Relaxed surfaces of Si3N4 (Fd-3m)

Miller indices refer to the conventional cell with roughly a = 7.7 Å. A slab's termination, or an adsorbate's site, needn't be the most stable one. Unless it was free, the lattice is the bulk crystal's, which may come from another functional.

A (100) slab (24 N and 18 Si atoms), relaxed in r2SCAN with the first 14 atoms held:
42
Lattice="5.4662 0 0 0 5.4662 0 0 0 24.4068" pbc="T T F"
Si 4.1 2.733 10.725
N 0.081 0 11.634
N 2.652 0 11.634
Si 1.367 1.367 11.691
N 0.081 2.733 11.749
N 2.652 2.733 11.749
Si 1.367 4.1 11.691
Si 4.1 0 12.658
N 1.367 1.448 13.567
Si 0 2.733 13.624
Si 2.733 2.733 13.624
N 1.367 4.018 13.567
N 4.1 1.448 13.682
N 4.1 4.018 13.682
Si 1.367 0 6.748
N 2.859 0 7.827
N 5.341 0 7.827
N 2.859 2.733 7.758
N 5.34 2.733 7.758
Si 4.1 1.446 7.947
Si 4.1 4.02 7.947
Si 1.367 2.733 8.695
N 4.1 1.274 9.74
N 4.1 4.193 9.74
Si 0.013 0 9.754
Si 2.72 0 9.754
N 1.367 1.282 9.782
N 1.367 4.184 9.782
Si 1.367 0 14.538
N 2.791 0 15.521
N 5.408 0 15.521
Si 4.1 1.343 15.557
N 2.841 2.733 15.592
N 5.358 2.733 15.592
Si 4.1 4.123 15.557
Si 1.367 2.733 16.662
Si 0.173 0 17.328
Si 2.56 0 17.328
N 4.1 0.884 17.465
N 4.1 4.582 17.465
N 1.367 1.25 17.56
N 1.367 4.216 17.56

A (100) slab (48 N and 36 Si atoms), relaxed in r2SCAN:
84
Lattice="7.7304 0 0 0 7.7304 0 0 0 25.3156" pbc="T T F"
Si 0.966 6.764 6.707
N 6.117 1.614 7.779
N 1.842 2.015 7.759
N 0.09 3.783 7.759
N 3.546 4.183 7.779
N 5.715 5.888 7.758
N 3.948 7.64 7.758
N 0 0.001 7.906
N 1.933 5.797 7.906
Si 0.099 2.015 7.973
Si 1.834 3.783 7.973
Si 3.947 5.896 7.973
Si 5.716 7.632 7.973
Si 2.906 0.973 8.671
Si 6.757 4.825 8.671
Si 5.814 1.918 9.714
N 3.942 2.008 9.714
N 5.721 3.79 9.714
Si 3.849 3.88 9.714
N 5.863 0.043 9.768
N 7.688 1.868 9.77
N 1.975 3.93 9.77
N 0.047 5.846 9.813
Si 1.917 5.812 9.788
N 3.8 5.754 9.768
Si 0.016 7.716 9.788
N 1.886 7.682 9.813
Si 0.966 2.899 10.776
Si 4.831 6.764 10.772
N 5.734 1.997 11.617
N 3.929 3.801 11.617
Si 1.949 0.007 11.685
Si 3.873 1.932 11.67
Si 5.79 3.866 11.67
Si 7.714 5.791 11.685
N 1.869 5.861 11.651
N 0.063 7.667 11.651
N 3.815 0.069 11.756
N 2.01 1.874 11.752
N 7.653 3.924 11.752
N 5.848 5.729 11.756
Si 6.757 0.966 12.658
Si 2.906 4.831 12.658
Si 3.873 0 13.646
N 2.01 0.059 13.564
Si 1.949 1.926 13.63
N 3.815 1.864 13.56
N 5.848 3.934 13.56
Si 7.714 3.872 13.63
N 7.653 5.739 13.564
Si 5.79 5.797 13.646
N 0.063 1.996 13.665
N 1.869 3.802 13.665
N 3.929 5.862 13.698
N 5.734 7.666 13.698
Si 4.831 2.899 14.544
Si 0.966 6.764 14.539
N 7.688 0.064 15.546
Si 0.016 1.947 15.528
N 5.863 1.889 15.548
N 1.886 1.981 15.503
N 0.047 3.817 15.503
Si 1.917 3.851 15.528
N 3.8 3.909 15.548
N 1.975 5.733 15.546
Si 5.814 0.015 15.602
Si 3.849 5.783 15.602
N 5.721 5.873 15.601
N 3.942 7.655 15.601
Si 2.906 0.96 16.645
Si 6.757 4.838 16.645
Si 5.716 2.031 17.343
Si 3.947 3.767 17.343
Si 1.834 5.88 17.342
Si 0.099 7.648 17.342
N 0 1.932 17.409
N 1.933 3.866 17.409
N 6.117 0.318 17.537
N 3.546 5.48 17.537
N 3.948 2.023 17.557
N 5.715 3.775 17.557
N 0.09 5.88 17.557
N 1.842 7.648 17.557
Si 0.966 2.899 18.608

A (311) slab (40 N and 30 Si atoms), relaxed in r2SCAN with the first 26 atoms held:
70
Lattice="5.4662 0 0 -2.7331 9.0647 0 0 0 24.8433" pbc="T T F"
Si 1.367 2.06 10.356
Si 0 6.592 10.356
Si 2.733 6.592 10.356
Si 4.1 0.412 10.648
N -1.367 7.78 10.852
N 0.081 3.272 10.991
N 2.652 3.272 10.991
N 1.367 7.731 10.956
Si 1.367 4.532 11.522
N 1.367 1.334 12.087
N 0.081 5.793 12.052
N 2.652 5.793 12.052
N 4.1 1.285 12.191
Si -1.367 8.653 12.396
Si 0 2.472 12.687
Si 2.733 2.472 12.687
Si 1.367 7.005 12.687
Si -1.367 5.356 12.978
N 1.367 3.659 13.183
N 4.1 3.61 13.287
N 0.081 8.216 13.322
N 2.652 8.216 13.322
Si 4.1 0.412 13.852
N -0.081 1.673 14.383
N 2.814 1.673 14.383
N 1.367 6.279 14.418
Si 4.1 3.81 6.872
N -0.108 4.992 7.373
N 2.841 4.992 7.373
N 4.1 0.538 7.455
N 1.367 0.58 7.566
Si 1.367 8.025 7.963
Si 0.006 1.557 8.084
Si 2.727 1.557 8.084
Si -1.367 6.002 8.084
Si 1.367 4.585 8.206
N 1.367 2.832 8.514
N 4.1 2.788 8.473
N -0.11 7.387 8.58
N 2.843 7.387 8.58
Si -1.367 8.682 9.108
N 0.075 0.848 9.754
N 2.658 0.848 9.754
N -1.367 5.447 9.782
N 1.367 5.434 9.828
Si 4.1 3.686 10.069
N -1.367 6.248 14.544
Si 1.367 4.535 14.697
Si 4.1 2.871 15.021
Si -0.001 7.43 15.033
Si 2.734 7.43 15.033
Si 1.367 1.281 15.357
N 1.367 8.585 15.495
N -0.08 4.109 15.586
N 2.813 4.109 15.586
N -1.367 8.58 15.606
Si -1.367 5.33 16.282
N 4.1 2.102 16.79
N -0.099 6.611 16.787
N 2.832 6.611 16.787
N 1.367 2.181 16.855
Si 4.1 0.364 17.148
Si 0.03 3.331 17.245
Si 2.703 3.331 17.245
Si 1.367 5.973 17.426
Si -1.367 8.137 17.354
N 4.1 4.293 17.776
N 1.367 4.381 17.919
N 0.006 8.897 18.035
N 2.727 8.897 18.035

A (310) slab (72 N and 54 Si atoms), relaxed in r2SCAN:
126
Lattice="7.7304 0 0 0 12.2228 0 0 0 24.7932" pbc="T T F"
N 5.901 2.007 6.648
N 5.892 8.783 6.798
Si 4.477 2.512 7.243
N 4.073 4.17 7.273
N 7.449 11.286 7.297
N 7.498 4.472 7.525
Si 6.783 0.803 7.585
Si 5.791 4.528 7.621
Si 5.049 7.688 7.618
Si 5.807 10.336 7.565
N 4.011 10.536 7.61
N 5.801 6.197 8.044
N 2.071 0.161 8.118
N 1.87 6.201 8.053
Si 0.089 6.108 8.215
Si 3.782 12.099 8.324
N 5.539 12.218 8.363
N 3.775 1.815 8.647
Si 2.891 4.899 8.564
Si 0.919 11.139 8.56
N 0.084 1.818 8.722
N 0.109 7.822 8.688
N 3.744 8.018 8.747
Si 1.858 7.846 8.805
Si 1.919 1.719 8.853
N 1.859 3.551 9.199
Si 7.715 3.639 9.158
N 1.912 9.71 9.226
Si 3.8 9.8 9.227
N 5.827 3.721 9.284
N 5.805 9.839 9.346
N 7.646 5.424 9.889
N 3.922 5.517 9.946
Si 6.826 8.542 9.914
Si 4.832 2.447 10.017
Si 5.794 5.504 9.99
N 3.875 11.554 10.026
Si 5.771 11.573 10.011
N 7.664 11.677 10.056
Si 3.859 7.341 10.527
N 1.998 7.397 10.55
Si 7.698 1.216 10.586
N 1.877 1.308 10.595
N 5.733 7.252 10.563
N 5.833 1.175 10.66
N 0.054 3.01 11.068
N 3.777 9.128 11.063
Si 1.913 9.192 11.146
Si 1.894 3.062 11.174
Si 0.944 6.102 11.159
N 0.066 9.203 11.244
N 3.768 3.091 11.251
Si 2.876 12.212 11.258
Si 3.835 4.885 11.741
N 5.72 4.938 11.732
N 1.968 4.801 11.781
N 1.856 10.923 11.838
Si 7.728 11 11.789
N 5.843 11.078 11.794
N 3.911 6.664 12.268
Si 5.784 0.61 12.427
N 7.656 0.586 12.353
Si 6.774 3.667 12.397
Si 5.784 6.724 12.366
N 7.656 6.747 12.441
Si 4.794 9.778 12.397
N 3.911 0.67 12.525
N 1.968 2.533 13.012
N 5.843 8.479 12.999
N 1.856 8.634 12.955
Si 7.728 8.556 13.004
Si 3.835 2.448 13.052
N 5.72 2.396 13.061
N 3.768 4.243 13.542
Si 2.876 7.345 13.535
N 0.066 10.353 13.549
Si 0.944 1.232 13.634
Si 1.894 4.272 13.619
Si 1.913 10.364 13.647
N 0.054 4.324 13.726
N 3.777 10.429 13.73
N 5.833 6.159 14.134
N 5.733 0.082 14.231
N 1.877 6.026 14.198
Si 7.698 6.118 14.207
N 1.998 12.159 14.243
Si 3.859 12.216 14.266
N 7.664 7.88 14.738
N 3.922 1.816 14.848
Si 5.794 1.83 14.803
Si 4.832 4.887 14.777
N 3.875 8.002 14.767
Si 5.771 7.984 14.782
N 7.646 1.909 14.904
Si 6.826 11.015 14.879
N 5.805 9.718 15.447
N 5.827 3.612 15.509
Si 7.715 3.695 15.635
N 1.859 3.783 15.594
N 1.912 9.847 15.568
Si 3.8 9.757 15.566
Si 1.919 5.615 15.94
N 3.744 11.539 16.046
Si 1.858 11.711 15.988
N 0.084 5.516 16.071
N 3.775 5.518 16.146
N 0.109 11.734 16.106
Si 2.891 2.435 16.229
Si 0.919 8.418 16.234
N 5.539 7.338 16.43
Si 3.782 7.458 16.469
Si 0.089 1.226 16.579
N 1.87 1.133 16.741
N 5.801 1.137 16.749
N 2.071 7.172 16.675
Si 5.791 2.805 17.173
Si 6.783 6.531 17.208
N 4.011 9.021 17.184
Si 5.807 9.22 17.228
Si 5.049 11.869 17.175
N 7.498 2.862 17.268
N 4.073 3.164 17.52
N 7.449 8.27 17.496
Si 4.477 4.821 17.55
N 5.892 10.774 17.995
N 5.901 5.326 18.145

A (210) slab (48 N and 36 Si atoms), relaxed in r2SCAN with the first 34 atoms held:
84
Lattice="7.7304 0 0 -3.8652 8.6428 0 0 0 24.1942" pbc="T T F"
Si 0 0.864 10.343
N 1.875 0.941 10.317
Si -1.933 5.186 10.343
N -0.057 5.16 10.266
N 5.855 0.787 10.369
N 3.923 5.211 10.42
Si -0.966 8.211 10.775
N 0.057 2.567 11.13
Si 1.933 2.593 11.207
N -1.99 6.837 11.233
Si 3.865 6.914 11.207
N 1.99 6.991 11.181
N 3.808 2.619 11.284
Si 0.966 5.618 11.639
N 5.74 4.399 12.046
N 3.808 8.617 11.994
N 3.923 0.026 12.149
Si 5.798 0 12.071
N 1.99 4.244 12.097
Si 3.865 4.321 12.071
Si -0.966 3.025 12.504
Si 3.865 1.729 12.936
N 1.99 1.806 12.91
Si -1.933 6.05 12.936
N 3.923 6.024 12.859
N 5.74 1.651 12.961
N -0.057 6.076 13.013
Si 0.966 0.432 13.368
N 3.808 3.431 13.723
Si 1.933 3.457 13.8
N -1.875 7.701 13.826
Si 0 7.779 13.8
N 1.875 7.856 13.774
N 0.057 3.483 13.877
N 2.294 2.437 6.647
N 5.58 2.77 6.773
Si 3.808 2.879 7.068
Si 6.409 1.49 7.47
N 2.136 0.035 7.717
N 5.576 0.041 7.687
N 4.019 4.454 7.697
Si 5.78 4.281 7.833
N -0.205 4.431 7.825
Si 3.856 0.193 8.059
Si 1.869 1.869 8.211
N 0.029 1.757 8.54
Si -2.615 7.493 8.453
N 3.819 1.805 8.622
N -1.836 6.029 8.607
N 1.849 6.122 8.603
Si 0.122 5.902 8.686
Si 2.884 4.807 8.964
N 1.847 3.383 9.41
Si 0.015 3.484 9.392
N 0.091 7.721 9.393
Si 1.957 7.707 9.372
N 5.858 3.519 9.499
N 3.8 7.832 9.497
Si 4.841 2.184 9.982
Si 2.938 6.496 14.27
N 3.944 0.787 14.636
Si 5.862 0.885 14.569
N -0.068 0.911 14.708
N 1.908 5.139 14.678
Si 0.014 5.124 14.804
N -1.866 5.257 14.769
Si 4.741 3.916 15.255
Si -2.056 6.973 15.443
N 1.871 2.549 15.548
N 5.816 2.518 15.609
N -0.163 6.881 15.561
N 3.945 6.972 15.586
Si 0.016 2.625 15.751
Si 2.816 1.22 16.046
Si 2.111 4.195 16.204
Si -3.812 8.621 16.259
N 0.334 4.274 16.379
N -2.048 8.487 16.408
N 2.098 8.512 16.363
Si 0.516 8.071 16.548
N 3.737 4.169 16.571
Si 5.759 1.495 17.044
N -0.246 1.53 17.231
N 4.021 0.987 17.33

A (311) slab (80 N and 60 Si atoms), relaxed in r2SCAN:
140
Lattice="9.4677 0 0 3.1559 10.467 0 0 0 25.374" pbc="T T F"
N 5.56 1.299 7.181
N 7.876 8.92 7.186
Si 5.793 5.389 7.254
N 1.043 1.124 7.431
N 6.436 3.878 7.366
N 7.164 6.291 7.365
N 2.552 6.357 7.411
N 1.753 3.723 7.588
N 3.343 9.013 7.581
Si 8.078 10.409 7.812
Si 8.965 1.582 7.942
Si 10.483 6.839 7.939
Si 2.359 2.133 8.118
Si 3.026 4.766 8.12
Si 7.881 4.757 8.093
Si 3.821 7.45 8.14
Si 4.714 9.998 8.135
Si 5.569 2.576 8.19
Si 7.154 7.857 8.191
N 4.636 5.735 8.445
N 3.178 0.468 8.505
N 8.718 3.195 8.55
N 9.438 5.596 8.547
N 3.904 3.15 8.563
N 5.458 8.297 8.554
N 7.998 0.478 8.671
N 10.36 8.293 8.678
Si 11.791 9.326 9.023
Si 10.3 4.007 9.118
N 8.675 10.233 9.665
N 1.635 2.427 9.778
N 6.386 2.382 9.838
N 2.367 4.933 9.783
N 7.205 4.963 9.758
N 3.239 7.636 9.808
N 7.955 7.569 9.837
N 3.999 10.14 9.795
Si 3.904 0.245 10.13
Si 5.541 5.471 10.115
Si 7.08 0.709 10.226
Si 9.456 8.588 10.23
Si 3.162 3.336 10.366
Si 7.892 3.309 10.387
Si 8.69 5.962 10.389
Si 4.717 8.558 10.377
Si 0.792 1.17 10.702
Si 2.365 6.436 10.713
N 9.419 4.294 10.802
N 10.967 9.545 10.784
N 8.597 1.702 10.968
N 3.936 1.773 10.988
N 4.687 4.221 10.971
N 10.162 6.915 10.972
N 5.535 6.974 10.984
N 6.254 9.426 10.998
Si 5.538 2.598 11.496
Si 7.124 7.858 11.499
N 6.354 1.014 12.036
N 8.682 8.729 12.038
N 2.461 3.549 12.092
N 7.103 3.491 12.055
N 7.938 6.246 12.06
N 4.029 8.767 12.104
N 1.634 0.94 12.223
N 3.207 6.161 12.231
Si 10.251 4.046 12.377
Si 11.805 9.285 12.368
Si 3.157 1.907 12.685
Si 7.881 1.866 12.685
Si 3.945 4.52 12.687
Si 4.733 7.133 12.689
Si 9.476 7.174 12.689
Si 5.523 9.753 12.687
Si 7.106 4.993 12.997
Si 8.708 10.221 13.006
N 4.683 2.878 13.143
N 6.256 8.099 13.151
N 3.861 0.273 13.27
N 8.675 0.311 13.336
N 9.42 2.794 13.314
N 5.429 5.491 13.282
N 10.255 5.549 13.319
N 11.004 8.025 13.338
Si 0.766 1.182 13.875
Si 2.351 6.442 13.878
N 2.355 2.065 14.39
N 7.196 2.124 14.402
N 3.203 4.819 14.403
N 3.954 7.267 14.386
N 8.761 7.337 14.406
N 4.792 10.081 14.376
N 7.938 4.746 14.572
N 9.546 9.962 14.59
Si 5.525 2.603 14.661
Si 7.097 7.87 14.672
Si 3.172 0.482 14.997
Si 8.667 3.077 14.985
Si 4.728 5.704 15.008
Si 9.465 5.731 14.987
Si 7.902 0.451 15.144
Si 10.278 8.331 15.148
Si 3.986 8.795 15.244
Si 2.349 3.568 15.259
N 9.403 1.47 15.537
N 10.971 6.658 15.536
N 4.651 1.404 15.566
N 5.523 4.107 15.591
N 10.152 4.076 15.616
N 6.255 6.613 15.596
N 7.047 9.367 15.579
N 11.839 9.274 15.709
Si 7.058 5.033 16.256
Si 8.723 10.181 16.351
N 6.997 0.747 16.696
N 9.36 8.561 16.703
N 2.432 0.742 16.82
N 7.92 3.444 16.827
N 8.639 5.844 16.824
N 3.986 5.89 16.811
N 3.254 3.304 16.929
N 4.712 8.572 16.869
Si 0.736 1.183 17.183
Si 4.068 1.59 17.234
Si 2.321 6.463 17.184
Si 6.331 9.509 17.239
Si 4.864 4.274 17.254
Si 9.476 4.282 17.281
Si 5.531 6.906 17.256
Si 6.875 2.2 17.435
Si 8.392 7.458 17.432
Si 2.968 9.097 17.562
N 4.546 0.027 17.793
N 6.136 5.316 17.786
N 6.847 7.915 17.943
N 5.338 2.683 17.963
N 10.193 2.748 18.009
N 10.921 5.161 18.008
Si 2.097 3.65 18.119
N 9.482 0.12 18.188
N 11.798 7.741 18.193
